Relaxed structures from a DFT study of these cases:
- a 2-atom Ta cluster on Mo(110)
- a single Ta adatom on Mo(110)
- a 3-atom Ta cluster on Mo(110)
- a 4-atom Ta cluster on Mo(110)
- a 5-atom Ta cluster on Mo(110)
- a 6-atom Ta cluster on Mo(110)

They can include metastable forms and reference structures, such as a clean host or a free molecule. Learned potentials proposed many of the starting structures, and made any amorphous part.

A slab (Mo96Ta3), relaxed in PBEsol with the first 48 atoms held:
99
Lattice="10.8412 -7.6659 0 7.2275 10.2212 0 0 0 25.0901" pbc="T T F"
Mo 7.227 -5.111 1.991
Mo 9.938 -5.111 1.991
Mo 3.614 -2.555 1.991
Mo 6.324 -2.555 1.991
Mo 9.034 -2.555 1.991
Mo 11.745 -2.555 1.991
Mo 0 0 1.991
Mo 2.71 0 1.991
Mo 5.42 0 1.991
Mo 8.13 0 1.991
Mo 10.841 0 1.991
Mo 13.552 0 1.991
Mo 1.807 2.555 1.991
Mo 4.517 2.555 1.991
Mo 7.227 2.555 1.991
Mo 9.937 2.555 1.991
Mo 12.649 2.555 1.991
Mo 15.359 2.555 1.991
Mo 3.614 5.111 1.991
Mo 6.324 5.111 1.991
Mo 9.035 5.111 1.991
Mo 11.745 5.111 1.991
Mo 5.42 7.666 1.991
Mo 8.13 7.666 1.991
Mo 9.034 -6.388 4.205
Mo 5.42 -3.833 4.205
Mo 8.13 -3.833 4.205
Mo 10.841 -3.833 4.205
Mo 1.807 -1.277 4.205
Mo 4.517 -1.277 4.205
Mo 7.227 -1.278 4.205
Mo 9.938 -1.278 4.205
Mo 12.649 -1.277 4.205
Mo 0.903 1.277 4.205
Mo 3.614 1.277 4.205
Mo 6.324 1.277 4.205
Mo 9.034 1.277 4.205
Mo 11.745 1.277 4.205
Mo 14.455 1.277 4.205
Mo 2.71 3.833 4.205
Mo 5.42 3.833 4.205
Mo 8.13 3.833 4.205
Mo 10.841 3.833 4.205
Mo 13.552 3.833 4.205
Mo 4.517 6.388 4.205
Mo 7.227 6.388 4.205
Mo 9.938 6.388 4.205
Mo 6.324 8.944 4.205
Mo 7.243 -5.104 6.422
Mo 9.943 -5.114 6.424
Mo 3.609 -2.551 6.423
Mo 9.033 -2.572 6.422
Mo 11.741 -2.572 6.419
Mo 14.454 -2.553 6.427
Mo 6.313 -2.548 6.435
Mo 2.708 0.002 6.415
Mo 5.415 0.003 6.423
Mo 8.119 -0.018 6.414
Mo 10.827 -0.015 6.385
Mo 13.561 -0.006 6.415
Mo 16.26 0 6.427
Mo 7.224 2.55 6.431
Mo 1.811 2.556 6.417
Mo 4.517 2.56 6.418
Mo 9.926 2.564 6.401
Mo 12.657 2.573 6.385
Mo 15.373 2.564 6.419
Mo 6.323 5.112 6.425
Mo 9.038 5.116 6.431
Mo 11.757 5.128 6.414
Mo 8.126 7.665 6.418
Mo 7.228 10.217 6.417
Mo 8.141 -3.84 8.519
Mo 1.803 -1.271 8.543
Mo 4.497 -1.264 8.544
Mo 7.21 -1.25 8.541
Mo 0.912 1.272 8.538
Mo 3.607 1.279 8.543
Mo 11.766 1.263 8.518
Mo 12.616 6.395 8.541
Mo 10.868 -3.841 8.556
Mo 9.927 -1.284 8.568
Mo 12.665 -1.309 8.615
Mo 6.302 1.305 8.557
Mo 9.034 1.267 8.641
Mo 14.49 1.272 8.615
Mo 2.712 3.832 8.556
Mo 5.422 3.836 8.563
Mo 10.851 3.836 8.641
Mo 13.554 3.845 8.568
Mo 16.278 3.81 8.556
Mo 8.091 3.861 8.592
Mo 4.533 6.377 8.57
Mo 7.225 6.386 8.563
Mo 9.904 6.4 8.557
Mo 6.326 8.942 8.556
Ta 10.995 0.04 10.555
Ta 12.662 2.396 10.555
Ta 9.951 2.546 10.626

A slab (Mo96Ta4), relaxed in r2SCAN+rVV10 with the first 48 atoms held:
100
Lattice="10.8887 -7.6995 0 7.2591 10.266 0 0 0 25.2" pbc="T T F"
Mo 7.259 -5.133 2
Mo 9.981 -5.133 2
Mo 3.63 -2.566 2
Mo 6.352 -2.566 2
Mo 9.074 -2.566 2
Mo 11.796 -2.566 2
Mo 0 0 2
Mo 2.722 0 2
Mo 5.444 0 2
Mo 8.166 0 2
Mo 10.889 0 2
Mo 13.611 0 2
Mo 1.815 2.566 2
Mo 4.537 2.566 2
Mo 7.259 2.566 2
Mo 9.981 2.566 2
Mo 12.704 2.566 2
Mo 15.426 2.566 2
Mo 3.63 5.133 2
Mo 6.352 5.133 2
Mo 9.074 5.133 2
Mo 11.796 5.133 2
Mo 5.444 7.7 2
Mo 8.166 7.7 2
Mo 9.074 -6.416 4.223
Mo 5.444 -3.85 4.223
Mo 8.166 -3.85 4.223
Mo 10.889 -3.85 4.223
Mo 1.815 -1.283 4.223
Mo 4.537 -1.283 4.223
Mo 7.259 -1.283 4.223
Mo 9.981 -1.283 4.223
Mo 12.704 -1.283 4.223
Mo 0.907 1.283 4.223
Mo 3.63 1.283 4.223
Mo 6.352 1.283 4.223
Mo 9.074 1.283 4.223
Mo 11.796 1.283 4.223
Mo 14.518 1.283 4.223
Mo 2.722 3.85 4.223
Mo 5.444 3.85 4.223
Mo 8.166 3.85 4.223
Mo 10.889 3.85 4.223
Mo 13.611 3.85 4.223
Mo 4.537 6.416 4.223
Mo 7.259 6.416 4.223
Mo 9.981 6.416 4.223
Mo 6.352 8.983 4.223
Mo 7.259 -5.133 6.443
Mo 9.075 -2.564 6.442
Mo 14.511 -2.562 6.437
Mo 5.429 -0.018 6.446
Mo 10.889 0 6.445
Mo 1.803 2.546 6.446
Mo 4.529 2.555 6.433
Mo 7.266 2.562 6.437
Mo 12.702 2.564 6.443
Mo 6.36 5.145 6.433
Mo 9.086 5.154 6.446
Mo 5.46 7.718 6.446
Mo 10.879 -7.693 6.468
Mo 9.975 -5.13 6.455
Mo 3.639 -2.573 6.468
Mo 6.357 -2.572 6.455
Mo 11.785 -2.571 6.456
Mo 2.713 -0.014 6.454
Mo 8.166 -0.012 6.456
Mo 13.611 0.012 6.456
Mo 9.992 2.571 6.456
Mo 15.421 2.572 6.455
Mo 11.803 5.13 6.455
Mo 8.176 7.713 6.454
Mo 9.056 -6.404 8.587
Mo 11.78 -6.391 8.59
Mo 5.462 -3.862 8.586
Mo 8.163 -3.855 8.588
Mo 10.868 -3.825 8.599
Mo 1.815 -1.283 8.568
Mo 4.566 -1.29 8.59
Mo 7.289 -1.295 8.6
Mo 9.984 -1.279 8.631
Mo 12.627 -1.23 8.618
Mo 9.149 1.23 8.619
Mo 3.624 1.275 8.608
Mo 11.794 1.281 8.631
Mo 14.488 1.295 8.6
Mo 17.211 1.29 8.59
Mo 5.444 3.85 8.625
Mo 10.91 3.826 8.6
Mo 13.615 3.855 8.588
Mo 7.264 6.424 8.608
Mo 9.997 6.39 8.589
Mo 13.596 -3.845 8.674
Mo 15.416 -1.271 8.674
Mo 6.361 1.271 8.674
Mo 8.181 3.845 8.674
Ta 14.454 -2.522 10.647
Ta 7.322 2.522 10.648
Ta 4.581 2.63 10.703
Ta 6.306 5.069 10.703

A slab (Mo96Ta4, net moment 1.6 μB), relaxed in r2SCAN+rVV10 with the first 48 atoms held:
100
Lattice="10.8887 -7.6995 0 7.2591 10.266 0 0 0 25.2" pbc="T T F"
Mo 7.259 -5.133 2
Mo 9.981 -5.133 2
Mo 3.63 -2.566 2
Mo 6.352 -2.566 2
Mo 9.074 -2.566 2
Mo 11.796 -2.566 2
Mo 0 0 2
Mo 2.722 0 2
Mo 5.444 0 2
Mo 8.166 0 2
Mo 10.889 0 2
Mo 13.611 0 2
Mo 1.815 2.566 2
Mo 4.537 2.566 2
Mo 7.259 2.566 2
Mo 9.981 2.566 2
Mo 12.704 2.566 2
Mo 15.426 2.566 2
Mo 3.63 5.133 2
Mo 6.352 5.133 2
Mo 9.074 5.133 2
Mo 11.796 5.133 2
Mo 5.444 7.7 2
Mo 8.166 7.7 2
Mo 9.074 -6.416 4.223
Mo 5.444 -3.85 4.223
Mo 8.166 -3.85 4.223
Mo 10.889 -3.85 4.223
Mo 1.815 -1.283 4.223
Mo 4.537 -1.283 4.223
Mo 7.259 -1.283 4.223
Mo 9.981 -1.283 4.223
Mo 12.704 -1.283 4.223
Mo 0.907 1.283 4.223
Mo 3.63 1.283 4.223
Mo 6.352 1.283 4.223
Mo 9.074 1.283 4.223
Mo 11.796 1.283 4.223
Mo 14.518 1.283 4.223
Mo 2.722 3.85 4.223
Mo 5.444 3.85 4.223
Mo 8.166 3.85 4.223
Mo 10.889 3.85 4.223
Mo 13.611 3.85 4.223
Mo 4.537 6.416 4.223
Mo 7.259 6.416 4.223
Mo 9.981 6.416 4.223
Mo 6.352 8.983 4.223
Mo 9.976 -5.15 6.421
Mo 9.069 -2.563 6.439
Mo 11.81 -2.556 6.421
Mo 2.712 -0.012 6.449
Mo 1.819 2.563 6.427
Mo 4.544 2.58 6.449
Mo 3.648 5.149 6.439
Mo 7.25 10.243 6.439
Mo 3.633 -2.566 6.455
Mo 6.352 -2.567 6.457
Mo 5.446 -0.001 6.46
Mo 8.167 0 6.457
Mo 10.886 0.016 6.452
Mo 13.613 0.017 6.457
Mo 7.26 2.563 6.455
Mo 9.979 2.566 6.451
Mo 12.696 2.572 6.455
Mo 15.411 2.56 6.457
Mo 6.358 5.135 6.455
Mo 9.074 5.133 6.451
Mo 11.796 5.136 6.451
Mo 14.502 5.13 6.452
Mo 5.452 7.694 6.468
Mo 8.167 7.693 6.455
Mo 5.447 -3.845 8.6
Mo 8.156 -3.847 8.642
Mo 10.882 -3.845 8.607
Mo 1.849 -1.284 8.608
Mo 4.545 -1.276 8.612
Mo 7.266 -1.288 8.605
Mo 9.975 -1.274 8.642
Mo 12.711 -1.257 8.582
Mo 3.656 1.264 8.618
Mo 6.348 1.274 8.612
Mo 9.071 1.279 8.6
Mo 11.767 1.292 8.61
Mo 14.511 1.289 8.571
Mo 5.456 3.818 8.608
Mo 8.166 3.849 8.587
Mo 16.31 3.833 8.582
Mo 10.886 3.852 8.586
Mo 13.593 3.874 8.61
Mo 4.546 6.393 8.594
Mo 7.273 6.406 8.59
Mo 9.982 6.417 8.587
Mo 6.377 8.982 8.593
Mo 0.889 1.257 8.677
Mo 2.741 3.876 8.677
Ta 10.079 -5.104 10.686
Ta 11.801 -2.668 10.687
Ta 2.068 2.388 10.742
Ta 11.506 -4.286 12.652

A slab (Mo96Ta4), relaxed in RPBE with the first 48 atoms held:
100
Lattice="10.9981 -7.7769 0 7.3321 10.3691 0 0 0 25.4533" pbc="T T F"
Mo 7.332 -5.185 2.02
Mo 10.081 -5.185 2.02
Mo 3.667 -2.592 2.02
Mo 6.416 -2.592 2.02
Mo 9.165 -2.592 2.02
Mo 11.915 -2.592 2.02
Mo 0 0 2.02
Mo 2.749 0 2.02
Mo 5.499 0 2.02
Mo 8.248 0 2.02
Mo 10.998 0 2.02
Mo 13.748 0 2.02
Mo 1.833 2.592 2.02
Mo 4.583 2.592 2.02
Mo 7.332 2.592 2.02
Mo 10.081 2.592 2.02
Mo 12.832 2.592 2.02
Mo 15.581 2.592 2.02
Mo 3.667 5.185 2.02
Mo 6.416 5.185 2.02
Mo 9.165 5.185 2.02
Mo 11.915 5.185 2.02
Mo 5.499 7.777 2.02
Mo 8.248 7.777 2.02
Mo 9.165 -6.481 4.265
Mo 5.499 -3.889 4.265
Mo 8.248 -3.889 4.265
Mo 10.998 -3.889 4.265
Mo 1.833 -1.296 4.265
Mo 4.583 -1.296 4.265
Mo 7.332 -1.296 4.265
Mo 10.081 -1.296 4.265
Mo 12.832 -1.296 4.265
Mo 0.916 1.296 4.265
Mo 3.667 1.296 4.265
Mo 6.416 1.296 4.265
Mo 9.165 1.296 4.265
Mo 11.915 1.296 4.265
Mo 14.664 1.296 4.265
Mo 2.749 3.889 4.265
Mo 5.499 3.889 4.265
Mo 8.248 3.889 4.265
Mo 10.998 3.889 4.265
Mo 13.748 3.889 4.265
Mo 4.583 6.48 4.265
Mo 7.332 6.48 4.265
Mo 10.081 6.48 4.265
Mo 6.416 9.073 4.265
Mo 10.988 -7.77 6.532
Mo 7.332 -5.185 6.507
Mo 10.075 -5.181 6.52
Mo 3.676 -2.599 6.532
Mo 6.421 -2.597 6.52
Mo 9.168 -2.588 6.508
Mo 11.906 -2.599 6.523
Mo 14.66 -2.59 6.507
Mo 2.739 -0.015 6.518
Mo 5.481 -0.017 6.509
Mo 8.245 -0.01 6.523
Mo 10.998 0 6.512
Mo 13.751 0.01 6.523
Mo 1.823 2.569 6.508
Mo 4.574 2.58 6.497
Mo 7.336 2.59 6.507
Mo 10.09 2.599 6.523
Mo 12.828 2.588 6.508
Mo 15.575 2.597 6.52
Mo 6.424 5.197 6.498
Mo 9.175 5.207 6.508
Mo 11.921 5.181 6.52
Mo 5.517 7.793 6.509
Mo 8.259 7.792 6.518
Mo 1.833 -1.296 8.643
Mo 9.142 -6.465 8.665
Mo 11.9 -6.456 8.662
Mo 5.522 -3.905 8.665
Mo 8.243 -3.897 8.667
Mo 10.98 -3.871 8.675
Mo 4.61 -1.302 8.662
Mo 7.355 -1.307 8.675
Mo 10.085 -1.291 8.707
Mo 12.755 -1.242 8.702
Mo 9.241 1.242 8.702
Mo 3.665 1.295 8.694
Mo 11.911 1.29 8.707
Mo 14.641 1.307 8.674
Mo 17.386 1.302 8.662
Mo 5.499 3.888 8.721
Mo 11.016 3.87 8.675
Mo 13.753 3.897 8.667
Mo 7.333 6.482 8.694
Mo 10.097 6.456 8.662
Mo 13.734 -3.881 8.764
Mo 15.569 -1.286 8.764
Mo 6.427 1.286 8.763
Mo 8.262 3.881 8.763
Ta 14.607 -2.551 10.767
Ta 7.39 2.552 10.766
Ta 4.625 2.652 10.817
Ta 6.374 5.125 10.817

A slab (Mo96Ta4), relaxed in PBEsol with the first 48 atoms held:
100
Lattice="10.8412 -7.6659 0 7.2275 10.2212 0 0 0 25.0901" pbc="T T F"
Mo 7.227 -5.111 1.991
Mo 9.938 -5.111 1.991
Mo 3.614 -2.555 1.991
Mo 6.324 -2.555 1.991
Mo 9.034 -2.555 1.991
Mo 11.745 -2.555 1.991
Mo 0 0 1.991
Mo 2.71 0 1.991
Mo 5.42 0 1.991
Mo 8.13 0 1.991
Mo 10.841 0 1.991
Mo 13.552 0 1.991
Mo 1.807 2.555 1.991
Mo 4.517 2.555 1.991
Mo 7.227 2.555 1.991
Mo 9.937 2.555 1.991
Mo 12.649 2.555 1.991
Mo 15.359 2.555 1.991
Mo 3.614 5.111 1.991
Mo 6.324 5.111 1.991
Mo 9.035 5.111 1.991
Mo 11.745 5.111 1.991
Mo 5.42 7.666 1.991
Mo 8.13 7.666 1.991
Mo 9.034 -6.388 4.205
Mo 5.42 -3.833 4.205
Mo 8.13 -3.833 4.205
Mo 10.841 -3.833 4.205
Mo 1.807 -1.277 4.205
Mo 4.517 -1.277 4.205
Mo 7.227 -1.278 4.205
Mo 9.938 -1.278 4.205
Mo 12.649 -1.277 4.205
Mo 0.903 1.277 4.205
Mo 3.614 1.277 4.205
Mo 6.324 1.277 4.205
Mo 9.034 1.277 4.205
Mo 11.745 1.277 4.205
Mo 14.455 1.277 4.205
Mo 2.71 3.833 4.205
Mo 5.42 3.833 4.205
Mo 8.13 3.833 4.205
Mo 10.841 3.833 4.205
Mo 13.552 3.833 4.205
Mo 4.517 6.388 4.205
Mo 7.227 6.388 4.205
Mo 9.938 6.388 4.205
Mo 6.324 8.944 4.205
Mo 10.832 -7.659 6.435
Mo 7.227 -5.111 6.41
Mo 9.932 -5.106 6.423
Mo 3.623 -2.562 6.435
Mo 6.33 -2.559 6.423
Mo 9.037 -2.551 6.412
Mo 11.736 -2.559 6.426
Mo 14.448 -2.55 6.41
Mo 2.702 -0.012 6.424
Mo 5.407 -0.013 6.415
Mo 8.13 -0.01 6.426
Mo 10.841 0 6.417
Mo 13.552 0.01 6.426
Mo 1.799 2.538 6.415
Mo 4.51 2.546 6.402
Mo 7.234 2.55 6.41
Mo 9.947 2.559 6.426
Mo 12.645 2.551 6.412
Mo 15.352 2.559 6.423
Mo 6.331 5.12 6.402
Mo 9.042 5.128 6.415
Mo 11.75 5.106 6.423
Mo 5.435 7.679 6.415
Mo 8.139 7.678 6.424
Mo 9.015 -6.375 8.544
Mo 11.726 -6.366 8.542
Mo 5.439 -3.846 8.544
Mo 8.124 -3.842 8.543
Mo 1.807 -1.278 8.524
Mo 4.544 -1.288 8.542
Mo 17.138 1.288 8.542
Mo 13.558 3.842 8.542
Mo 9.957 6.366 8.542
Mo 10.82 -3.815 8.554
Mo 13.532 -3.827 8.63
Mo 7.251 -1.292 8.554
Mo 9.938 -1.278 8.584
Mo 15.347 -1.262 8.63
Mo 12.573 -1.225 8.579
Mo 9.11 1.225 8.579
Mo 3.609 1.271 8.568
Mo 6.336 1.262 8.63
Mo 11.745 1.277 8.584
Mo 14.431 1.292 8.554
Mo 5.421 3.833 8.579
Mo 8.15 3.827 8.63
Mo 10.862 3.815 8.554
Mo 7.232 6.395 8.568
Ta 14.406 -2.52 10.602
Ta 7.277 2.521 10.602
Ta 4.555 2.609 10.647
Ta 6.286 5.057 10.648

A slab (Mo96Ta4), relaxed in RPBE with the first 48 atoms held:
100
Lattice="10.9981 -7.7769 0 7.3321 10.3691 0 0 0 25.4533" pbc="T T F"
Mo 7.332 -5.185 2.02
Mo 10.081 -5.185 2.02
Mo 3.667 -2.592 2.02
Mo 6.416 -2.592 2.02
Mo 9.165 -2.592 2.02
Mo 11.915 -2.592 2.02
Mo 0 0 2.02
Mo 2.749 0 2.02
Mo 5.499 0 2.02
Mo 8.248 0 2.02
Mo 10.998 0 2.02
Mo 13.748 0 2.02
Mo 1.833 2.592 2.02
Mo 4.583 2.592 2.02
Mo 7.332 2.592 2.02
Mo 10.081 2.592 2.02
Mo 12.832 2.592 2.02
Mo 15.581 2.592 2.02
Mo 3.667 5.185 2.02
Mo 6.416 5.185 2.02
Mo 9.165 5.185 2.02
Mo 11.915 5.185 2.02
Mo 5.499 7.777 2.02
Mo 8.248 7.777 2.02
Mo 9.165 -6.481 4.265
Mo 5.499 -3.889 4.265
Mo 8.248 -3.889 4.265
Mo 10.998 -3.889 4.265
Mo 1.833 -1.296 4.265
Mo 4.583 -1.296 4.265
Mo 7.332 -1.296 4.265
Mo 10.081 -1.296 4.265
Mo 12.832 -1.296 4.265
Mo 0.916 1.296 4.265
Mo 3.667 1.296 4.265
Mo 6.416 1.296 4.265
Mo 9.165 1.296 4.265
Mo 11.915 1.296 4.265
Mo 14.664 1.296 4.265
Mo 2.749 3.889 4.265
Mo 5.499 3.889 4.265
Mo 8.248 3.889 4.265
Mo 10.998 3.889 4.265
Mo 13.748 3.889 4.265
Mo 4.583 6.48 4.265
Mo 7.332 6.48 4.265
Mo 10.081 6.48 4.265
Mo 6.416 9.073 4.265
Mo 10.077 -5.205 6.485
Mo 3.67 -2.592 6.521
Mo 6.418 -2.594 6.522
Mo 9.161 -2.59 6.508
Mo 11.932 -2.581 6.485
Mo 2.733 -0.01 6.515
Mo 5.498 0.001 6.527
Mo 8.251 -0.002 6.522
Mo 10.996 0.012 6.521
Mo 13.749 0.016 6.522
Mo 1.836 2.59 6.49
Mo 4.587 2.611 6.515
Mo 7.333 2.589 6.521
Mo 10.08 2.591 6.516
Mo 12.824 2.597 6.518
Mo 15.566 2.585 6.522
Mo 3.684 5.207 6.501
Mo 6.421 5.185 6.522
Mo 9.166 5.184 6.515
Mo 11.915 5.187 6.516
Mo 14.652 5.183 6.521
Mo 5.506 7.772 6.535
Mo 8.25 7.771 6.522
Mo 7.317 10.345 6.501
Mo 14.653 1.304 8.649
Mo 5.503 -3.884 8.674
Mo 8.244 -3.885 8.721
Mo 10.986 -3.88 8.683
Mo 1.871 -1.3 8.693
Mo 4.592 -1.297 8.694
Mo 7.347 -1.307 8.677
Mo 10.077 -1.293 8.721
Mo 12.826 -1.272 8.672
Mo 3.708 1.266 8.704
Mo 6.419 1.287 8.694
Mo 9.162 1.291 8.674
Mo 11.892 1.303 8.687
Mo 5.515 3.854 8.694
Mo 8.25 3.89 8.667
Mo 10.996 3.89 8.66
Mo 13.734 3.908 8.687
Mo 16.472 3.885 8.672
Mo 4.583 6.456 8.665
Mo 7.346 6.471 8.666
Mo 10.08 6.479 8.667
Mo 6.439 9.081 8.665
Mo 0.908 1.264 8.756
Mo 2.777 3.907 8.756
Ta 10.308 -5.249 10.795
Ta 12.052 -2.784 10.795
Ta 2.295 2.266 10.846
Ta 11.847 -4.489 12.69

A slab (Mo96Ta4), relaxed in PBEsol with the first 48 atoms held:
100
Lattice="10.8412 -7.6659 0 7.2275 10.2212 0 0 0 25.0901" pbc="T T F"
Mo 7.227 -5.111 1.991
Mo 9.938 -5.111 1.991
Mo 3.614 -2.555 1.991
Mo 6.324 -2.555 1.991
Mo 9.034 -2.555 1.991
Mo 11.745 -2.555 1.991
Mo 0 0 1.991
Mo 2.71 0 1.991
Mo 5.42 0 1.991
Mo 8.13 0 1.991
Mo 10.841 0 1.991
Mo 13.552 0 1.991
Mo 1.807 2.555 1.991
Mo 4.517 2.555 1.991
Mo 7.227 2.555 1.991
Mo 9.937 2.555 1.991
Mo 12.649 2.555 1.991
Mo 15.359 2.555 1.991
Mo 3.614 5.111 1.991
Mo 6.324 5.111 1.991
Mo 9.035 5.111 1.991
Mo 11.745 5.111 1.991
Mo 5.42 7.666 1.991
Mo 8.13 7.666 1.991
Mo 9.034 -6.388 4.205
Mo 5.42 -3.833 4.205
Mo 8.13 -3.833 4.205
Mo 10.841 -3.833 4.205
Mo 1.807 -1.277 4.205
Mo 4.517 -1.277 4.205
Mo 7.227 -1.278 4.205
Mo 9.938 -1.278 4.205
Mo 12.649 -1.277 4.205
Mo 0.903 1.277 4.205
Mo 3.614 1.277 4.205
Mo 6.324 1.277 4.205
Mo 9.034 1.277 4.205
Mo 11.745 1.277 4.205
Mo 14.455 1.277 4.205
Mo 2.71 3.833 4.205
Mo 5.42 3.833 4.205
Mo 8.13 3.833 4.205
Mo 10.841 3.833 4.205
Mo 13.552 3.833 4.205
Mo 4.517 6.388 4.205
Mo 7.227 6.388 4.205
Mo 9.938 6.388 4.205
Mo 6.324 8.944 4.205
Mo 9.933 -5.13 6.392
Mo 3.619 -2.553 6.424
Mo 6.325 -2.556 6.424
Mo 9.027 -2.55 6.412
Mo 11.761 -2.545 6.392
Mo 2.698 -0.012 6.418
Mo 5.422 -0.001 6.431
Mo 8.132 0 6.424
Mo 10.837 0.011 6.425
Mo 13.551 0.014 6.425
Mo 7.227 2.549 6.424
Mo 1.813 2.551 6.391
Mo 4.525 2.571 6.418
Mo 9.935 2.554 6.419
Mo 12.641 2.56 6.421
Mo 15.345 2.55 6.425
Mo 3.632 5.131 6.406
Mo 6.33 5.11 6.426
Mo 9.036 5.11 6.417
Mo 11.745 5.114 6.419
Mo 14.442 5.111 6.424
Mo 5.427 7.661 6.439
Mo 8.134 7.661 6.426
Mo 7.215 10.198 6.406
Mo 10.826 -3.822 8.536
Mo 12.641 -1.248 8.547
Mo 14.444 1.285 8.529
Mo 8.133 3.835 8.545
Mo 10.838 3.835 8.535
Mo 16.232 3.831 8.547
Mo 4.519 6.363 8.543
Mo 7.239 6.38 8.543
Mo 9.936 6.385 8.545
Mo 6.348 8.95 8.543
Mo 5.42 -3.829 8.553
Mo 8.125 -3.829 8.595
Mo 1.847 -1.287 8.57
Mo 4.531 -1.285 8.576
Mo 7.238 -1.285 8.557
Mo 9.932 -1.273 8.595
Mo 0.9 1.244 8.621
Mo 3.663 1.243 8.575
Mo 6.336 1.267 8.576
Mo 9.031 1.277 8.553
Mo 11.725 1.285 8.563
Mo 2.741 3.847 8.621
Mo 5.443 3.798 8.57
Mo 13.539 3.85 8.563
Ta 10.182 -5.194 10.619
Ta 11.905 -2.758 10.619
Ta 2.299 2.207 10.675
Ta 11.706 -4.445 12.461

A slab (Mo96Ta5), relaxed in r2SCAN+rVV10 with the first 48 atoms held:
101
Lattice="10.8887 -7.6995 0 7.2591 10.266 0 0 0 25.2" pbc="T T F"
Mo 7.259 -5.133 2
Mo 9.981 -5.133 2
Mo 3.63 -2.566 2
Mo 6.352 -2.566 2
Mo 9.074 -2.566 2
Mo 11.796 -2.566 2
Mo 0 0 2
Mo 2.722 0 2
Mo 5.444 0 2
Mo 8.166 0 2
Mo 10.889 0 2
Mo 13.611 0 2
Mo 1.815 2.566 2
Mo 4.537 2.566 2
Mo 7.259 2.566 2
Mo 9.981 2.566 2
Mo 12.704 2.566 2
Mo 15.426 2.566 2
Mo 3.63 5.133 2
Mo 6.352 5.133 2
Mo 9.074 5.133 2
Mo 11.796 5.133 2
Mo 5.444 7.7 2
Mo 8.166 7.7 2
Mo 9.074 -6.416 4.223
Mo 5.444 -3.85 4.223
Mo 8.166 -3.85 4.223
Mo 10.889 -3.85 4.223
Mo 1.815 -1.283 4.223
Mo 4.537 -1.283 4.223
Mo 7.259 -1.283 4.223
Mo 9.981 -1.283 4.223
Mo 12.704 -1.283 4.223
Mo 0.907 1.283 4.223
Mo 3.63 1.283 4.223
Mo 6.352 1.283 4.223
Mo 9.074 1.283 4.223
Mo 11.796 1.283 4.223
Mo 14.518 1.283 4.223
Mo 2.722 3.85 4.223
Mo 5.444 3.85 4.223
Mo 8.166 3.85 4.223
Mo 10.889 3.85 4.223
Mo 13.611 3.85 4.223
Mo 4.537 6.416 4.223
Mo 7.259 6.416 4.223
Mo 9.981 6.416 4.223
Mo 6.352 8.983 4.223
Mo 9.972 -5.125 6.446
Mo 12.716 -5.109 6.409
Mo 2.722 -0.019 6.425
Mo 5.446 -0.008 6.443
Mo 10.886 0 6.445
Mo 4.544 2.578 6.433
Mo 7.273 2.585 6.443
Mo 12.705 2.568 6.445
Mo 15.413 2.559 6.45
Mo 7.253 10.251 6.418
Mo 7.267 -5.137 6.457
Mo 6.35 -2.582 6.46
Mo 9.071 -2.566 6.45
Mo 11.795 -2.547 6.455
Mo 14.528 -2.547 6.459
Mo 8.172 0.003 6.458
Mo 13.603 0.005 6.455
Mo 16.312 -0.006 6.455
Mo 9.987 2.563 6.454
Mo 6.363 5.143 6.46
Mo 9.085 5.125 6.467
Mo 11.801 5.128 6.455
Mo 8.152 7.681 6.454
Mo 10.872 7.683 6.451
Mo 11.794 -6.379 8.575
Mo 5.467 -3.865 8.606
Mo 8.166 -3.849 8.635
Mo 10.829 -3.788 8.64
Mo 7.311 -1.334 8.633
Mo 9.973 -1.27 8.62
Mo 12.679 -1.276 8.607
Mo 15.41 -1.258 8.583
Mo 3.616 1.278 8.633
Mo 9.088 1.257 8.603
Mo 11.796 1.298 8.585
Mo 14.5 1.316 8.604
Mo 5.444 3.847 8.602
Mo 8.185 3.813 8.592
Mo 10.907 3.83 8.594
Mo 13.614 3.852 8.599
Mo 7.269 6.395 8.582
Mo 10.02 6.399 8.593
Mo 6.349 8.976 8.606
Mo 13.596 -3.807 8.654
Mo 4.546 -1.306 8.673
Mo 6.361 1.282 8.681
Mo 16.327 3.839 8.688
Mo 9.049 8.963 8.67
Ta 10.838 -7.559 10.593
Ta 12.538 -5.106 10.655
Ta 5.501 -0.02 10.655
Ta 4.483 2.527 10.689
Ta 2.744 0.049 10.759
